Relaxed crystal structures

TiSi5O12 (C2), relaxed in r2SCAN:
{"group": "C2", "cell": {"a": 8.836, "b": 4.918, "c": 11.051, "beta": 89.56}, "sites": [["Ti", "2a", 0, 0.4569, 0], ["Si", "2b", 0, 0.4696, 0.5], ["Si", "4c", 0.2394, 0.7698, 0.3386], ["Si", "4c", 0.2329, 0.7656, 0.8237], ["O", "4c", 0.146, 0.252, 0.0668], ["O", "4c", 0.1215, 0.2772, 0.5671], ["O", "4c", 0.0719, 0.6654, 0.8777], ["O", "4c", 0.087, 0.6632, 0.4039], ["O", "4c", 0.7834, 0.0727, 0.2265], ["O", "4c", 0.7889, 0.0726, 0.7134]]}

Si2BAsO8 (P-4), relaxed in r2SCAN:
{"group": "P-4", "cell": {"a": 4.664, "c": 7.063}, "sites": [["B", "1a", 0, 0, 0], ["As", "1d", 0.5, 0.5, 0.5], ["Si", "2g", 0, 0.5, 0.2173], ["O", "4h", 0.1315, 0.2289, 0.1146], ["O", "4h", 0.2424, 0.6437, 0.3652]]}

GeSi2O6 (P212121), relaxed in r2SCAN:
{"group": "P2_12_12_1", "cell": {"a": 4.978, "b": 4.993, "c": 20.847}, "sites": [["Ge", "4a", 0.0666, 0.3249, 0.207], ["Si", "4a", 0.566, 0.1987, 0.1237], ["Si", "4a", 0.4459, 0.6997, 0.0417], ["O", "4a", 0.9773, 0.1663, 0.2784], ["O", "4a", 0.402, 0.2667, 0.1889], ["O", "4a", 0.8827, 0.2304, 0.14], ["O", "4a", 0.5097, 0.8948, 0.1014], ["O", "4a", 0.4844, 0.3947, 0.0653], ["O", "4a", 0.1395, 0.7389, 0.0186]]}

GeSi2O6 (C2), relaxed in r2SCAN:
{"group": "C2", "cell": {"a": 8.563, "b": 4.945, "c": 16.491, "beta": 89.78}, "sites": [["Ge", "2a", 0, 0.451, 0], ["Ge", "4c", 0.2275, 0.7672, 0.8847], ["Si", "4c", 0.2328, 0.7713, 0.2271], ["Si", "4c", -0.0012, 0.4644, 0.3358], ["Si", "4c", 0.2362, 0.7622, 0.5548], ["O", "4c", 0.1531, 0.2422, 0.03], ["O", "4c", 0.1303, 0.2752, 0.3764], ["O", "4c", 0.1353, 0.2754, 0.7029], ["O", "4c", 0.0449, 0.6493, 0.9154], ["O", "4c", 0.0738, 0.6495, 0.2648], ["O", "4c", 0.0751, 0.6587, 0.5951], ["O", "4c", 0.7955, 0.0945, 0.1507], ["O", "4c", 0.7918, 0.0577, 0.4839], ["O", "4c", 0.8016, 0.0755, 0.8049]]}
